Relaxed point defects in TiIn3Pt12 (Im-3m)

Each is one defect in a periodic cell, named by the atoms that it adds and removes. Nearby atoms may have rearranged, and its site needn't be the most stable one. Unless it was free, the lattice is the bulk crystal's, which may come from another functional.

One Ti vacancy (In12Pt48Ti3), relaxed in r2SCAN:
63
Lattice="-7.9817 -7.9817 0 -7.9817 0 7.9817 15.9634 15.9634 -15.9634" pbc="T T T"
Pt 10.008 11.971 -13.937
Pt 11.974 13.937 -13.937
Pt 5.955 5.955 -11.974
In 7.982 7.982 -11.992
Pt 10.008 10.008 -11.974
Ti 11.973 11.973 -11.973
Pt 10.008 13.937 -11.971
Pt 3.989 5.955 -10.008
Pt 10.008 11.974 -10.008
Pt 6.02 7.982 -9.944
Pt 7.982 9.944 -9.944
Pt 1.962 1.962 -7.982
In 3.991 3.991 -7.982
Pt 1.963 6.019 -7.982
Pt 6.02 6.02 -7.982
In 3.971 7.982 -7.982
Ti 7.982 7.982 -7.982
Pt 6.02 9.944 -7.982
In 7.982 11.992 -7.982
Pt 0 1.962 -6.02
Pt 2.027 3.992 -5.955
Pt 0 6.019 -6.019
Pt 3.989 5.955 -5.955
Pt 1.963 7.982 -6.019
Pt 6.02 7.982 -6.02
Pt 3.989 10.008 -5.955
Pt 5.955 11.974 -5.955
Pt -2.027 -2.027 -3.989
In 0 0 -3.971
Pt -2.027 2.027 -3.989
Pt 2.027 2.027 -3.989
In 0 3.991 -3.991
Ti 3.991 3.991 -3.991
Pt 2.027 5.955 -3.992
In 3.991 7.982 -3.991
Pt -3.989 -2.027 -2.027
Pt -1.963 0 -1.963
Pt -3.989 2.027 -2.027
Pt 0 1.963 -1.963
Pt -2.027 3.989 -2.027
Pt 2.027 3.989 -2.027
Pt 0 6.02 -1.962
Pt 1.962 7.982 -1.962
Pt -6.019 -6.019 0
In -3.991 -3.991 0
Pt -6.02 -1.962 0
Pt -1.963 -1.963 0
In -3.971 0 0
Pt -1.963 1.963 0
In 0 3.971 0
Pt -7.982 -6.019 1.963
Pt -7.982 -1.962 1.962
Pt -6.02 0 1.962
Pt -1.963 0 1.963
Pt -3.989 2.027 2.027
Pt -2.027 3.989 2.027
Pt -10.008 -5.955 3.989
In -7.982 -3.991 3.991
In -3.991 0 3.991
Pt -11.974 -5.955 5.955
Pt -10.008 -3.989 5.955
Pt -7.982 -1.963 6.019
Pt -6.019 0 6.019

One Pt vacancy (In12Pt47Ti4), relaxed in r2SCAN:
63
Lattice="-7.9817 -7.9817 0 -7.9817 0 7.9817 15.9634 15.9634 -15.9634" pbc="T T T"
Pt 9.913 9.946 -15.91
Pt 10.027 11.959 -13.941
Pt 11.98 13.944 -13.925
In 7.982 8.092 -12.054
Pt 5.967 5.979 -11.967
Pt 9.995 13.916 -11.974
Pt 3.988 5.953 -10.011
Pt 6.028 7.984 -9.958
Pt 7.982 9.95 -9.959
Pt 9.995 11.971 -10.029
Pt 1.96 7.996 -9.921
Pt 1.957 1.962 -7.985
In 0 4.002 -7.977
In 3.972 3.996 -7.986
Pt 1.96 6.042 -7.967
In 4.003 7.984 -7.98
Pt 6.025 9.944 -7.985
In 4.01 11.977 -7.986
Pt -1.957 -0.004 -6.019
Pt 0 1.964 -6.018
Pt 0 6.052 -6.006
Pt 1.931 8.035 -6.017
Pt 3.987 10.008 -5.955
Pt -2.026 4 -5.946
Pt 2.026 4 -5.946
Pt 3.984 5.962 -5.944
In -3.972 -0.005 -3.986
In 0 0.005 -3.979
Pt -2.026 2.035 -3.982
Pt 2.026 2.035 -3.982
Ti -3.98 3.999 -3.983
In 0 3.998 -3.984
Ti 3.98 3.999 -3.983
Pt 2.015 5.979 -3.985
Pt 2.045 10.004 -4.004
Pt -5.967 -3.985 -2.003
Pt -3.988 -2.029 -2.029
Pt -3.984 2.038 -2.019
Pt -2.015 3.996 -2.003
Pt 0 6.024 -1.958
Pt 1.953 7.984 -1.977
Pt -1.96 0.015 -1.939
Pt 0 1.976 -1.929
Ti -7.982 -7.965 0.017
Pt -6.028 -1.977 0.002
Pt -1.96 -1.939 0.015
In -4.003 0.002 0.002
Pt -1.953 6.005 0.002
Ti 0 7.975 -0.007
In -7.982 -4.073 0.111
Pt -1.931 1.964 0.053
Pt -9.913 -7.928 1.964
Pt -7.982 -1.977 1.969
Pt -6.025 -0.004 1.962
Pt -3.987 2.027 2.027
Pt -2.045 3.977 2.023
In -7.982 -4.098 3.883
Pt -10.027 -5.959 3.977
Pt -9.995 -2.047 3.99
In -4.01 -0.005 3.996
Pt -9.995 -3.992 5.934
Pt -11.98 -5.944 5.962
Pt -7.982 -1.964 6.018

One In vacancy (In11Pt48Ti4), relaxed in r2SCAN:
63
Lattice="-7.9817 -7.9817 0 -7.9817 0 7.9817 15.9634 15.9634 -15.9634" pbc="T T T"
Pt 6.025 7.987 -13.996
Pt 9.957 11.973 -13.891
Pt 11.951 13.928 -13.928
Pt 5.94 5.953 -11.973
In 7.982 7.988 -11.973
Pt 9.957 10.054 -11.973
Ti 11.926 11.973 -11.973
Pt 9.957 13.891 -11.973
Pt 9.957 11.973 -10.054
Pt 3.97 5.947 -10.017
Pt 7.982 9.992 -9.992
Pt 6.025 7.987 -9.949
Pt 1.956 1.967 -7.987
In 3.991 3.991 -7.982
Pt 1.956 6.015 -7.987
In 3.991 7.982 -7.982
Ti 7.982 7.982 -7.982
Pt 6.025 9.949 -7.987
In 7.982 11.973 -7.988
Pt 6.025 13.996 -7.987
Pt -1.956 -0.005 -6.015
Pt 0 1.964 -6.017
Pt 2.042 3.991 -5.953
Pt 0 6.017 -6.017
Pt 1.956 7.987 -6.015
Pt 5.94 11.973 -5.953
Pt 4.012 5.947 -5.947
Pt 3.97 10.017 -5.947
Pt -2.042 2.028 -3.991
In 0 3.991 -3.991
Pt 2.042 5.953 -3.991
In 3.991 7.982 -3.991
Pt -5.94 -3.991 -2.028
Pt -3.97 -2.035 -2.035
Pt -1.956 -0.005 -1.967
Pt -4.012 2.035 -2.035
Pt 0 1.964 -1.964
Pt -2.042 3.991 -2.028
Pt 0 6.017 -1.964
Pt 1.956 7.987 -1.967
Pt -6.025 -6.015 0.005
In -7.982 -3.991 0.006
In -3.991 -3.991 0
Pt -6.025 -1.967 0.005
In -3.991 0 0
Ti 0 0 0
Pt -1.956 1.967 0.005
Pt -1.956 6.015 0.005
Pt -7.982 -5.972 2.01
Pt -7.982 -2.01 2.01
Pt -6.025 -0.005 1.967
Pt -3.97 2.035 2.035
Pt -9.957 -3.991 2.072
Pt -9.957 -5.909 3.991
Ti -11.926 -3.991 3.991
Pt -9.957 -2.072 3.991
In -7.982 -0.006 3.991
In -3.991 0 3.991
Pt -5.94 2.028 3.991
Pt -11.951 -5.947 5.947
Pt -9.957 -3.991 5.909
Pt -7.982 -2.01 5.972
Pt -6.025 -0.005 6.015
